Relaxed structures from a DFT study of Sc on Ti's site at the prismatic ⟨a⟩ edge dislocation in Ti (P63/mmc)

They can include metastable forms and reference structures, such as a clean host or a free molecule. Learned potentials proposed many of the starting structures, and made any amorphous part.

The defect in the dipole's cell (ScTi647), relaxed in PBEsol with the first 420 atoms held:
648
Lattice="39.0903 0 0 1.3669 30.2865 0 0 0 9.1859" pbc="T T T"
Ti 23.411 1.481 0.001
Ti 20.424 1.571 0.001
Ti 2.349 1.72 0.001
Ti 17.387 1.731 0.001
Ti 5.351 1.794 0.001
Ti 8.366 1.8 0.001
Ti 11.387 1.804 0.001
Ti 14.396 1.802 0.001
Ti 24.913 3.932 0.001
Ti 27.893 3.876 0.001
Ti 21.937 4.013 0.001
Ti 36.849 3.979 0.001
Ti 0.764 4.079 0.001
Ti 18.945 4.115 0.001
Ti 3.854 4.269 0.001
Ti 6.862 4.295 0.001
Ti 9.87 4.295 0.001
Ti 12.877 4.305 0.001
Ti 15.878 4.289 0.001
Ti 26.432 6.398 0.001
Ti 29.382 6.362 0.001
Ti 32.337 6.375 0.001
Ti 35.302 6.436 0.001
Ti 23.477 6.478 0.001
Ti 38.282 6.525 0.001
Ti 2.228 6.642 0.002
Ti 20.506 6.574 0.001
Ti 17.483 6.685 0.001
Ti 5.391 6.898 0.001
Ti 8.375 6.884 0.002
Ti 11.351 6.891 0.001
Ti 14.333 6.92 0.001
Ti 27.943 8.894 0.002
Ti 30.827 8.877 0.002
Ti 33.71 8.913 0.002
Ti 25.071 8.961 0.001
Ti 36.578 9 0.001
Ti 22.211 9.059 0.001
Ti 39.423 9.109 0.001
Ti 19.377 9.171 0.001
Ti 3.113 9.296 0.001
Ti 16.602 9.344 0.001
Ti 5.839 9.607 0.001
Ti 8.523 9.632 0
Ti 11.192 9.638 0.001
Ti 13.875 9.627 0
Ti 29.385 11.42 0.002
Ti 32.224 11.43 0.001
Ti 26.554 11.479 0.002
Ti 35.054 11.508 0.001
Ti 23.729 11.575 0.001
Ti 37.869 11.627 0.001
Ti 20.923 11.703 0.001
Ti 1.561 11.802 0.001
Ti 18.141 11.864 0.001
Ti 4.327 12.024 0.001
Ti 15.372 12.058 0
Ti 7.117 12.158 0
Ti 9.85 12.176 0
Ti 12.583 12.172 0
Ti 25.189 14.102 0.001
Ti 22.401 14.231 0.001
Ti 19.621 14.385 0.001
Ti 2.85 14.49 0
Ti 16.836 14.532 0
Ti 5.649 14.619 0
Ti 14.035 14.642 0
Ti 8.451 14.713 0
Ti 11.234 14.721 0
Ti 23.858 16.759 0.001
Ti 21.082 16.904 0.001
Ti 18.288 17.035 0.001
Ti 15.478 17.134 0
Ti 7.008 17.199 0
Ti 12.66 17.216 0
Ti 9.834 17.254 0
Ti 22.557 19.407 0.001
Ti 19.756 19.527 0.001
Ti 16.933 19.626 0.001
Ti 8.393 19.742 0
Ti 14.098 19.705 0
Ti 11.25 19.751 0
Ti 21.252 21.999 0.001
Ti 18.423 22.095 0.001
Ti 6.919 22.209 0
Ti 9.806 22.24 0
Ti 12.693 22.23 0
Ti 15.567 22.177 0
Ti 17.145 24.63 0.001
Ti 20.098 24.551 0.001
Ti 8.299 24.703 0.001
Ti 11.252 24.716 0.001
Ti 14.201 24.69 0
Ti 21.702 26.948 0.001
Ti 6.763 27.138 0.001
Ti 15.732 27.129 0.001
Ti 18.709 27.059 0.001
Ti 9.754 27.17 0.001
Ti 12.748 27.167 0.001
Ti 23.264 29.322 0.001
Ti 20.234 29.476 0.001
Ti 5.241 29.573 0.001
Ti 8.236 29.614 0.001
Ti 11.249 29.623 0.001
Ti 14.257 29.614 0.001
Ti 17.243 29.571 0.001
Ti 21.884 0.766 2.297
Ti 18.854 0.921 2.297
Ti 3.864 1.004 2.298
Ti 6.856 1.041 2.298
Ti 9.875 1.048 2.298
Ti 12.889 1.037 2.298
Ti 15.872 0.995 2.297
Ti 26.385 3.129 2.298
Ti 23.403 3.187 2.298
Ti 20.412 3.292 2.297
Ti 38.373 3.281 2.298
Ti 2.346 3.454 2.298
Ti 5.339 3.489 2.298
Ti 8.357 3.471 2.298
Ti 11.383 3.473 2.298
Ti 14.395 3.491 2.297
Ti 17.376 3.454 2.297
Ti 24.949 5.619 2.298
Ti 27.9 5.572 2.298
Ti 30.854 5.567 2.298
Ti 33.814 5.604 2.298
Ti 22 5.694 2.297
Ti 36.776 5.669 2.298
Ti 0.678 5.772 2.298
Ti 19.022 5.796 2.297
Ti 3.771 5.925 2.298
Ti 6.843 5.861 2.298
Ti 9.865 5.852 2.298
Ti 12.887 5.869 2.298
Ti 15.95 5.94 2.297
Ti 29.377 8.042 2.298
Ti 23.627 8.146 2.298
Ti 26.494 8.072 2.298
Ti 32.266 8.056 2.298
Ti 35.148 8.111 2.298
Ti 20.787 8.239 2.297
Ti 38.002 8.199 2.298
Ti 1.756 8.311 2.298
Ti 7.156 8.42 2.299
Ti 9.861 8.409 2.297
Ti 12.566 8.43 2.298
Ti 17.958 8.35 2.297
Ti 4.507 8.522 2.297
Ti 15.214 8.545 2.297
Ti 27.948 10.547 2.298
Ti 30.805 10.533 2.298
Ti 25.107 10.613 2.298
Ti 33.66 10.571 2.298
Ti 22.278 10.708 2.297
Ti 36.501 10.655 2.298
Ti 19.467 10.822 2.297
Ti 39.325 10.765 2.298
Ti 3.027 10.933 2.298
Ti 8.491 11.031 2.296
Ti 11.216 11.036 2.297
Ti 16.682 10.976 2.297
Ti 5.783 11.106 2.297
Ti 13.925 11.126 2.296
Ti 26.55 13.103 2.298
Ti 23.738 13.198 2.298
Ti 20.94 13.322 2.297
Ti 1.539 13.408 2.297
Ti 18.159 13.468 2.297
Ti 4.312 13.583 2.297
Ti 15.382 13.616 2.296
Ti 7.101 13.678 2.296
Ti 9.845 13.676 2.296
Ti 12.59 13.691 2.296
Ti 25.184 15.696 2.298
Ti 22.398 15.835 2.297
Ti 19.62 15.993 2.297
Ti 16.836 16.133 2.297
Ti 5.642 16.208 2.297
Ti 14.029 16.231 2.296
Ti 8.444 16.283 2.297
Ti 11.225 16.29 2.296
Ti 21.103 18.517 2.297
Ti 18.306 18.656 2.297
Ti 6.988 18.82 2.297
Ti 12.653 18.835 2.297
Ti 15.484 18.76 2.297
Ti 9.82 18.866 2.297
Ti 19.839 21.173 2.297
Ti 16.987 21.277 2.297
Ti 8.358 21.395 2.297
Ti 11.242 21.402 2.297
Ti 14.12 21.357 2.297
Ti 21.61 23.662 2.297
Ti 15.668 23.847 2.297
Ti 18.626 23.76 2.297
Ti 6.816 23.886 2.297
Ti 9.772 23.919 2.297
Ti 12.721 23.905 2.297
Ti 20.179 26.227 2.297
Ti 17.201 26.312 2.297
Ti 8.265 26.399 2.297
Ti 11.247 26.414 2.297
Ti 14.226 26.38 2.297
Ti 21.695 28.668 2.297
Ti 6.75 28.849 2.297
Ti 15.731 28.833 2.297
Ti 18.706 28.764 2.297
Ti 9.744 28.885 2.297
Ti 12.745 28.879 2.297
Ti 23.411 1.481 4.594
Ti 20.424 1.571 4.594
Ti 2.349 1.72 4.594
Ti 17.387 1.73 4.594
Ti 5.351 1.794 4.594
Ti 8.366 1.8 4.594
Ti 11.387 1.803 4.594
Ti 14.396 1.802 4.594
Ti 24.913 3.932 4.594
Ti 27.893 3.875 4.594
Ti 21.937 4.013 4.594
Ti 36.849 3.979 4.594
Ti 0.764 4.079 4.594
Ti 18.945 4.115 4.594
Ti 3.854 4.269 4.594
Ti 6.862 4.295 4.594
Ti 9.87 4.295 4.594
Ti 12.877 4.305 4.594
Ti 15.878 4.289 4.594
Ti 26.432 6.398 4.594
Ti 29.382 6.362 4.594
Ti 32.337 6.375 4.594
Ti 35.302 6.436 4.594
Ti 23.477 6.478 4.594
Ti 38.282 6.525 4.594
Ti 2.228 6.642 4.595
Ti 20.506 6.574 4.594
Ti 17.483 6.685 4.594
Ti 5.39 6.898 4.594
Ti 8.375 6.884 4.595
Ti 11.351 6.89 4.594
Ti 14.332 6.92 4.594
Ti 27.943 8.894 4.594
Ti 30.827 8.877 4.595
Ti 33.71 8.913 4.595
Ti 25.071 8.961 4.594
Ti 36.578 9 4.594
Ti 22.211 9.059 4.594
Ti 39.423 9.109 4.594
Ti 19.377 9.171 4.594
Ti 3.113 9.296 4.594
Ti 16.602 9.344 4.594
Ti 5.839 9.607 4.594
Ti 8.523 9.632 4.593
Ti 11.192 9.638 4.594
Ti 13.875 9.628 4.593
Ti 29.385 11.419 4.595
Ti 32.224 11.43 4.594
Ti 26.554 11.479 4.594
Ti 35.054 11.508 4.594
Ti 23.729 11.575 4.594
Ti 37.869 11.626 4.594
Ti 20.923 11.703 4.594
Ti 1.561 11.802 4.594
Ti 18.142 11.864 4.594
Ti 4.327 12.024 4.593
Ti 15.372 12.058 4.593
Ti 7.117 12.158 4.593
Ti 9.85 12.176 4.593
Ti 12.583 12.172 4.593
Ti 25.189 14.102 4.594
Ti 22.401 14.23 4.594
Ti 19.621 14.385 4.594
Ti 2.85 14.49 4.593
Ti 16.836 14.532 4.593
Ti 5.649 14.619 4.593
Ti 14.035 14.642 4.593
Ti 8.451 14.714 4.593
Ti 11.234 14.721 4.593
Ti 23.858 16.759 4.594
Ti 21.082 16.904 4.594
Ti 18.288 17.035 4.594
Ti 15.478 17.134 4.593
Ti 7.008 17.199 4.593
Ti 12.66 17.216 4.593
Ti 9.834 17.254 4.593
Ti 22.557 19.407 4.594
Ti 19.756 19.527 4.594
Ti 16.933 19.626 4.593
Ti 8.393 19.742 4.593
Ti 14.098 19.705 4.593
Ti 11.25 19.751 4.593
Ti 21.252 21.999 4.594
Ti 18.423 22.095 4.593
Ti 6.919 22.209 4.593
Ti 9.806 22.24 4.593
Ti 12.693 22.23 4.593
Ti 15.567 22.177 4.593
Ti 17.145 24.63 4.593
Ti 20.098 24.551 4.594
Ti 8.299 24.703 4.593
Ti 11.252 24.716 4.593
Ti 14.201 24.69 4.593
Ti 21.702 26.948 4.594
Ti 6.763 27.138 4.594
Ti 15.732 27.129 4.594
Ti 18.709 27.059 4.594
Ti 9.754 27.17 4.594
Ti 12.748 27.167 4.594
Ti 23.264 29.322 4.594
Ti 20.234 29.476 4.594
Ti 5.241 29.573 4.594
Ti 8.236 29.614 4.594
Ti 11.249 29.623 4.594
Ti 14.257 29.615 4.594
Ti 17.243 29.571 4.594
Ti 21.884 0.766 6.89
Ti 18.854 0.92 6.89
Ti 3.864 1.004 6.89
Ti 6.856 1.041 6.891
Ti 9.875 1.048 6.891
Ti 12.889 1.037 6.89
Ti 15.872 0.995 6.89
Ti 26.385 3.129 6.891
Ti 23.403 3.187 6.89
Ti 20.412 3.292 6.89
Ti 38.373 3.281 6.891
Ti 2.346 3.454 6.891
Ti 5.339 3.489 6.891
Ti 8.357 3.471 6.891
Ti 11.383 3.473 6.891
Ti 14.395 3.491 6.89
Ti 17.376 3.454 6.89
Ti 24.949 5.619 6.891
Ti 27.901 5.572 6.891
Ti 30.854 5.567 6.891
Ti 33.814 5.604 6.891
Ti 22 5.694 6.89
Ti 36.776 5.669 6.891
Ti 0.678 5.773 6.891
Ti 19.022 5.796 6.89
Ti 3.771 5.925 6.891
Ti 6.843 5.861 6.89
Ti 9.865 5.852 6.891
Ti 12.887 5.869 6.891
Ti 15.95 5.94 6.89
Ti 29.377 8.042 6.891
Ti 23.627 8.146 6.891
Ti 26.494 8.072 6.891
Ti 32.266 8.056 6.891
Ti 35.148 8.111 6.891
Ti 20.787 8.239 6.89
Ti 38.002 8.199 6.891
Ti 1.756 8.311 6.891
Ti 7.156 8.42 6.893
Ti 9.861 8.409 6.89
Ti 12.566 8.43 6.89
Ti 17.958 8.35 6.89
Ti 4.507 8.522 6.89
Ti 15.214 8.545 6.89
Ti 27.948 10.547 6.891
Ti 30.805 10.533 6.891
Ti 25.107 10.613 6.891
Ti 33.66 10.571 6.891
Ti 22.278 10.708 6.89
Ti 36.501 10.655 6.891
Ti 19.467 10.822 6.89
Ti 39.325 10.765 6.891
Ti 3.027 10.933 6.891
Ti 8.491 11.031 6.889
Ti 11.216 11.037 6.89
Ti 16.682 10.977 6.89
Ti 5.783 11.106 6.89
Ti 13.925 11.126 6.889
Ti 26.55 13.103 6.891
Ti 23.738 13.198 6.891
Ti 20.94 13.322 6.89
Ti 1.539 13.408 6.89
Ti 18.159 13.468 6.89
Ti 4.312 13.583 6.89
Ti 15.382 13.616 6.889
Ti 7.101 13.678 6.889
Ti 9.845 13.676 6.89
Ti 12.59 13.691 6.889
Ti 25.184 15.696 6.891
Ti 22.398 15.835 6.89
Ti 19.62 15.993 6.89
Ti 16.835 16.133 6.89
Ti 5.642 16.209 6.89
Ti 14.029 16.231 6.89
Ti 8.444 16.283 6.89
Ti 11.226 16.29 6.89
Ti 21.103 18.517 6.89
Ti 18.306 18.656 6.89
Ti 6.988 18.82 6.89
Ti 12.653 18.835 6.89
Ti 15.484 18.76 6.89
Ti 9.82 18.866 6.89
Ti 19.839 21.173 6.89
Ti 16.987 21.277 6.89
Ti 8.358 21.395 6.89
Ti 11.242 21.402 6.89
Ti 14.12 21.357 6.89
Ti 21.61 23.662 6.89
Ti 15.668 23.847 6.89
Ti 18.626 23.76 6.89
Ti 6.816 23.886 6.89
Ti 9.772 23.919 6.89
Ti 12.721 23.905 6.89
Ti 20.179 26.227 6.89
Ti 17.201 26.312 6.89
Ti 8.265 26.399 6.89
Ti 11.247 26.414 6.89
Ti 14.226 26.38 6.89
Ti 21.695 28.668 6.89
Ti 6.75 28.849 6.89
Ti 15.731 28.832 6.89
Ti 18.706 28.764 6.89
Ti 9.744 28.885 6.89
Ti 12.745 28.879 6.89
Ti 26.388 1.423 0.001
Ti 29.387 1.382 0.002
Ti 32.385 1.409 0
Ti 35.374 1.463 0.002
Ti 38.38 1.553 0.002
Ti 30.874 3.867 0.001
Ti 33.86 3.909 0.001
Ti 27.992 14.012 0.001
Ti 30.786 13.964 0.002
Ti 33.586 14.026 0.003
Ti 36.387 14.137 0.001
Ti 39.162 14.309 0.001
Ti 26.631 16.626 0.002
Ti 29.41 16.565 0.002
Ti 34.927 16.645 0.006
Ti 1.382 16.986 0
Ti 4.19 17.102 0.002
Ti 28.066 19.144 0.001
Ti 33.462 19.127 0.009
Ti 30.766 19.224 0
Ti 25.327 19.261 0.002
Ti 38.988 19.471 0.01
Ti 2.712 19.585 0
Ti 5.546 19.678 -0.001
Ti 32.097 21.845 0.03
Ti 24.06 21.888 0
Ti 4.047 22.138 0.002
Ti 26.181 24.337 0.001
Ti 35.41 24.346 0.026
Ti 29.216 24.419 0.003
Ti 32.231 24.434 0.036
Ti 23.081 24.453 0.001
Ti 38.496 24.488 0.014
Ti 5.346 24.655 0
Ti 24.733 26.793 0.001
Ti 27.718 26.789 0.003
Ti 30.745 26.813 0.003
Ti 36.811 26.81 0.008
Ti 39.87 26.973 0.003
Ti 3.78 27.078 0.002
Ti 29.235 29.234 -0.001
Ti 32.273 29.215 0.001
Ti 26.242 29.262 0.002
Ti 35.275 29.251 -0.001
Ti 38.278 29.323 0.002
Ti 2.241 29.484 0.001
Ti 34.748 21.686 0.098
Ti 24.875 0.685 2.297
Ti 27.869 0.66 2.298
Ti 30.897 0.655 2.297
Ti 33.894 0.687 2.298
Ti 36.903 0.776 2.297
Ti 0.869 0.936 2.298
Ti 29.38 3.104 2.298
Ti 32.376 3.124 2.298
Ti 35.366 3.18 2.298
Ti 29.371 13.036 2.298
Ti 32.209 13.049 2.298
Ti 35.034 13.135 2.298
Ti 37.845 13.245 2.298
Ti 30.779 15.534 2.298
Ti 27.978 15.592 2.298
Ti 33.584 15.618 2.298
Ti 36.386 15.734 2.297
Ti 39.162 15.907 2.297
Ti 2.843 16.087 2.297
Ti 29.404 18.077 2.298
Ti 32.129 18.069 2.297
Ti 26.636 18.166 2.298
Ti 34.922 18.207 2.297
Ti 23.873 18.347 2.297
Ti 37.674 18.39 2.297
Ti 1.361 18.597 2.297
Ti 4.162 18.731 2.297
Ti 28.103 20.609 2.298
Ti 30.749 20.624 2.298
Ti 33.401 20.618 2.296
Ti 25.404 20.864 2.297
Ti 36.17 20.883 2.299
Ti 22.653 21.049 2.297
Ti 38.889 21.136 2.298
Ti 2.62 21.236 2.297
Ti 5.483 21.333 2.297
Ti 27.772 23.338 2.298
Ti 30.745 23.384 2.296
Ti 33.732 23.369 2.3
Ti 24.639 23.553 2.297
Ti 36.918 23.59 2.296
Ti 39.981 23.716 2.297
Ti 3.86 23.813 2.297
Ti 26.245 25.97 2.298
Ti 29.247 25.975 2.298
Ti 32.258 26.005 2.298
Ti 35.29 25.995 2.297
Ti 23.174 26.124 2.297
Ti 38.382 26.175 2.298
Ti 2.295 26.267 2.297
Ti 5.282 26.345 2.297
Ti 24.735 28.514 2.297
Ti 27.731 28.471 2.297
Ti 30.742 28.488 2.298
Ti 33.786 28.468 2.298
Ti 36.793 28.542 2.297
Ti 39.855 28.701 2.297
Ti 3.764 28.789 2.297
Ti 34.746 21.684 4.503
Ti 26.388 1.423 4.594
Ti 29.388 1.382 4.594
Ti 32.385 1.409 4.595
Ti 35.374 1.464 4.594
Ti 38.38 1.553 4.594
Ti 30.874 3.867 4.594
Ti 33.86 3.909 4.594
Ti 27.992 14.012 4.595
Ti 30.786 13.964 4.594
Ti 33.586 14.026 4.593
Ti 36.387 14.137 4.594
Ti 39.162 14.309 4.594
Ti 26.631 16.626 4.595
Ti 29.41 16.564 4.594
Ti 32.139 16.557 4.597
Ti 34.927 16.644 4.589
Ti 37.696 16.813 4.6
Ti 1.382 16.985 4.595
Ti 4.19 17.102 4.592
Ti 28.065 19.144 4.596
Ti 33.461 19.125 4.585
Ti 30.766 19.224 4.597
Ti 25.327 19.26 4.593
Ti 36.216 19.295 4.608
Ti 38.987 19.472 4.584
Ti 2.712 19.585 4.594
Ti 5.546 19.678 4.594
Ti 26.777 21.73 4.595
Ti 32.097 21.844 4.568
Ti 24.06 21.888 4.594
Ti 29.417 21.853 4.599
Ti 37.455 21.947 4.599
Ti 1.204 22.048 4.6
Ti 4.047 22.139 4.592
Ti 26.182 24.337 4.593
Ti 35.415 24.345 4.568
Ti 29.216 24.419 4.592
Ti 32.231 24.435 4.56
Ti 23.081 24.453 4.594
Ti 38.495 24.488 4.581
Ti 2.393 24.584 4.596
Ti 5.346 24.655 4.594
Ti 24.733 26.792 4.594
Ti 27.719 26.789 4.593
Ti 30.747 26.813 4.592
Ti 33.808 26.758 4.599
Ti 36.811 26.811 4.587
Ti 39.87 26.974 4.592
Ti 3.78 27.078 4.593
Ti 29.235 29.234 4.595
Ti 32.273 29.215 4.593
Ti 26.242 29.262 4.593
Ti 35.276 29.252 4.596
Ti 38.278 29.323 4.593
Ti 2.242 29.484 4.594
Ti 24.875 0.686 6.89
Ti 27.868 0.662 6.891
Ti 30.894 0.654 6.891
Ti 33.898 0.689 6.891
Ti 36.905 0.777 6.891
Ti 0.869 0.937 6.891
Ti 29.381 3.104 6.891
Ti 32.375 3.125 6.891
Ti 35.367 3.18 6.891
Ti 29.372 13.035 6.891
Ti 32.209 13.049 6.891
Ti 35.033 13.131 6.891
Ti 37.846 13.245 6.89
Ti 30.776 15.532 6.891
Ti 27.978 15.594 6.891
Ti 33.587 15.607 6.891
Ti 36.382 15.731 6.89
Ti 39.164 15.905 6.89
Ti 2.844 16.091 6.89
Ti 29.407 18.079 6.891
Ti 32.136 18.076 6.89
Ti 26.638 18.169 6.891
Ti 34.906 18.178 6.89
Ti 23.875 18.346 6.89
Ti 37.679 18.42 6.891
Ti 1.349 18.605 6.89
Ti 4.159 18.727 6.89
Ti 33.435 20.532 6.888
Ti 28.118 20.616 6.891
Ti 30.782 20.64 6.891
Ti 25.406 20.86 6.89
Ti 22.654 21.048 6.89
Ti 36.102 20.953 6.892
Ti 38.871 21.11 6.891
Ti 2.623 21.238 6.89
Ti 5.481 21.333 6.89
Ti 27.768 23.341 6.89
Sc 33.768 23.344 6.89
Ti 30.707 23.403 6.889
Ti 24.64 23.553 6.89
Ti 36.995 23.626 6.891
Ti 39.965 23.725 6.89
Ti 3.858 23.808 6.89
Ti 26.243 25.972 6.89
Ti 29.238 25.985 6.891
Ti 32.244 26.012 6.891
Ti 35.331 26.022 6.89
Ti 23.174 26.124 6.89
Ti 38.392 26.177 6.89
Ti 2.3 26.273 6.89
Ti 5.28 26.345 6.89
Ti 24.734 28.515 6.89
Ti 27.726 28.472 6.891
Ti 30.744 28.486 6.89
Ti 33.783 28.476 6.89
Ti 36.802 28.543 6.891
Ti 39.856 28.703 6.89
Ti 3.766 28.79 6.89
Ti 32.139 16.558 9.184
Ti 37.696 16.813 9.181
Ti 36.216 19.295 9.174
Ti 26.778 21.73 9.182
Ti 29.417 21.853 9.181
Ti 37.456 21.945 9.183
Ti 1.204 22.048 9.181
Ti 2.393 24.584 9.184
Ti 33.807 26.759 9.182
